Relaxed structures: C2/m Ga2O3(100) on Pmc21 AlInN2(010) [wurtzite (10-10)]

2 cells of Ga2O3(100) on 2 of AlInN2(010), with [010] along [10-1]; the film is strained by +4.4% and −4.2% in the plane and +0.3% along its normal. The learned potential PET-MAD placed the film on the substrate, for up to three pairs of terminations. DFT then relaxed up to 6 Å on each side of the interface, with the rest of the substrate held and the rest of the film rigid, and the same atoms of each slab alone.

The interface (16 Al, 32 Ga, 16 In, 32 N and 48 O atoms), relaxed in r2SCAN+rVV10:
144
Lattice="3.288 5.3682 0 -3.288 5.3682 0 0 0 60.48" pbc="T T F"
N 0 3.134 7.789
N 0 8.502 7.789
In -0.002 5.17 7.948
In -0.002 10.538 7.948
Al -1.644 8.029 8.573
Al 1.644 8.029 8.573
N -1.646 6.151 8.812
N 1.642 6.151 8.812
N -1.645 3.475 10.337
N 1.643 3.475 10.337
Al -1.644 5.346 10.553
Al 1.644 5.346 10.553
N -0.001 0.509 11.368
In -0.001 2.694 11.432
N -0.001 5.878 11.368
In -0.001 8.062 11.432
N 0 3.183 13.542
In 0 5.364 13.463
N 0 8.551 13.542
In 0 10.732 13.463
Al -1.644 8.041 14.406
Al 1.644 8.041 14.406
N -1.644 6.165 14.558
N 1.644 6.165 14.558
N -1.644 3.481 16.102
N 1.644 3.481 16.102
Al -1.644 5.357 16.254
Al 1.644 5.357 16.254
N 0 0.499 17.118
N 0 5.867 17.118
In 0 2.68 17.198
In 0 8.048 17.198
In 0 5.364 19.225
In 0 10.732 19.225
N 0 3.183 19.304
N 0 8.551 19.304
Al -1.644 8.041 20.168
Al 1.644 8.041 20.168
N -1.644 6.165 20.32
N 1.644 6.165 20.32
N -1.644 3.481 21.864
N 1.644 3.481 21.864
Al -1.644 5.357 22.017
Al 1.644 5.357 22.017
N 0 0.499 22.88
N 0 5.867 22.88
In 0 2.68 22.96
In 0 8.048 22.96
In -0.001 0.021 25.01
In 0 5.361 24.978
N -0.006 3.178 25.056
N 0.003 8.573 25.065
Al -1.647 8.038 25.888
Al 1.644 8.04 25.91
N -1.615 6.162 26.09
N 1.615 6.173 26.078
N 1.605 3.506 27.577
N -1.618 3.466 27.651
Al -1.658 5.349 27.829
Al 1.657 5.38 27.811
In -0.048 8.024 28.537
N 0.004 0.47 28.559
In 0.035 2.542 28.611
N -0.004 5.877 28.706
O 0.245 3.608 30.65
Ga 0.005 5.704 30.654
O -0.259 7.941 30.724
O -1.844 4.969 30.938
O 1.838 6.6 30.919
Ga -1.674 3.106 31.188
Ga -0.001 0.424 31.697
Ga 1.629 3.12 31.808
O 0.014 5.722 32.738
O 0.807 1.769 32.75
O 2.454 4.469 32.755
O -1.636 3.061 33.016
Ga -0.815 4.48 33.839
Ga 0.792 7.014 33.817
Ga 0.907 1.73 34.7
Ga 2.598 4.386 34.705
O -0.568 7.823 34.723
O -2.194 5.19 34.77
O 0.523 3.724 34.865
O 2.148 6.361 34.873
O 0.699 1.811 36.671
O 2.343 4.495 36.671
O -1.53 3.06 36.802
Ga 0.278 3.822 36.823
O 0.114 5.745 36.802
Ga 1.922 6.507 36.823
Ga -1.25 6.493 37.746
Ga 0.394 9.178 37.746
O -2.093 5.163 38.736
O -0.449 7.847 38.736
O 0.422 3.726 38.755
O 2.066 6.41 38.755
Ga -0.421 2.395 39.746
Ga 1.223 5.079 39.746
O -1.785 3.145 40.689
Ga -1.948 5.067 40.668
O -0.141 5.829 40.689
Ga -0.304 7.751 40.668
O 0.918 1.709 40.82
O 2.562 4.393 40.82
O -2.173 5.164 42.631
O -0.529 7.848 42.631
Ga 0.694 1.807 42.784
O 0.53 3.729 42.763
Ga 2.338 4.491 42.784
O 2.174 6.413 42.763
Ga -0.834 4.478 43.706
Ga 0.81 7.162 43.706
O 0.838 1.71 44.716
O -1.677 3.147 44.697
O 2.482 4.395 44.716
O -0.033 5.831 44.697
Ga -0.005 0.379 45.706
Ga 1.639 3.063 45.706
Ga -1.532 3.051 46.629
O 0.275 3.813 46.65
Ga 0.112 5.736 46.629
O 1.919 6.497 46.65
O -1.954 5.061 46.781
O -0.31 7.745 46.781
O -1.763 3.173 48.58
O -0.119 5.857 48.58
O 0.959 1.699 48.691
O 2.603 4.383 48.691
Ga -2.177 5.151 48.768
Ga -0.533 7.835 48.768
Ga -0.412 2.46 49.591
Ga 1.232 5.144 49.591
O 0.388 3.813 50.549
O 2.032 6.498 50.549
O -2.058 5.102 50.724
O -0.414 7.786 50.724
Ga -1.249 6.454 51.742
Ga 0.395 9.138 51.742
Ga 0.394 3.785 52.439
Ga 2.038 6.469 52.439
O 0.65 1.864 52.67
O -1.506 3.017 52.694
O 2.295 4.548 52.67
O 0.138 5.701 52.694

The strained slab of C2/m Ga2O3(100) alone (32 Ga and 48 O atoms), relaxed in r2SCAN+rVV10:
80
Lattice="3.288 5.3682 0 -3.288 5.3682 0 0 0 35.84" pbc="T T F"
O 0.252 3.871 6.959
O -1.912 5.018 6.982
O 1.896 6.555 6.959
O -0.268 7.702 6.982
Ga -1.652 3.1 7.204
Ga -0.008 5.784 7.204
Ga -0.007 0.431 7.913
Ga 1.637 3.115 7.913
O 0.803 1.782 8.928
O 2.447 4.466 8.928
O -1.642 3.074 9.091
O 0.002 5.758 9.091
Ga -0.843 4.428 10.048
Ga 0.801 7.112 10.048
Ga 0.919 1.733 10.886
Ga 2.563 4.417 10.886
O -2.215 5.184 10.949
O -0.571 7.868 10.949
O 0.509 3.716 11.062
O 2.153 6.399 11.062
O 0.696 1.823 12.864
O 2.34 4.507 12.864
O -1.533 3.072 12.996
Ga 0.275 3.834 13.017
O 0.111 5.756 12.996
Ga 1.919 6.519 13.017
Ga -1.253 6.505 13.94
Ga 0.391 9.19 13.94
O 0.418 3.738 14.949
O -2.096 5.175 14.93
O 2.062 6.422 14.949
O -0.452 7.859 14.93
Ga -0.424 2.407 15.94
Ga 1.219 5.091 15.94
O -1.789 3.157 16.883
Ga -1.951 5.079 16.862
O -0.145 5.841 16.883
Ga -0.307 7.763 16.862
O 0.914 1.721 17.014
O 2.558 4.405 17.014
O -2.176 5.176 18.825
O -0.532 7.86 18.825
Ga 0.691 1.819 18.978
O 0.527 3.741 18.956
Ga 2.335 4.503 18.978
O 2.171 6.425 18.956
Ga -0.837 4.49 19.9
Ga 0.807 7.174 19.9
O 0.834 1.722 20.91
O -1.68 3.159 20.891
O 2.478 4.407 20.91
O -0.036 5.843 20.891
Ga -0.008 0.391 21.9
Ga 1.635 3.075 21.9
Ga -1.535 3.063 22.823
O 0.271 3.825 22.843
Ga 0.109 5.748 22.823
O 1.915 6.509 22.843
O -1.958 5.073 22.975
O -0.314 7.757 22.975
O -1.766 3.185 24.774
O -0.122 5.869 24.774
O 0.956 1.711 24.885
O 2.6 4.395 24.885
Ga -2.18 5.163 24.962
Ga -0.536 7.847 24.962
Ga -0.415 2.472 25.785
Ga 1.229 5.156 25.785
O 0.385 3.825 26.743
O 2.029 6.51 26.743
O -2.061 5.114 26.918
O -0.417 7.798 26.918
Ga -1.253 6.466 27.936
Ga 0.391 9.15 27.936
Ga 0.39 3.797 28.632
Ga 2.034 6.481 28.632
O 0.647 1.876 28.864
O -1.509 3.029 28.888
O 2.291 4.56 28.864
O 0.135 5.713 28.888
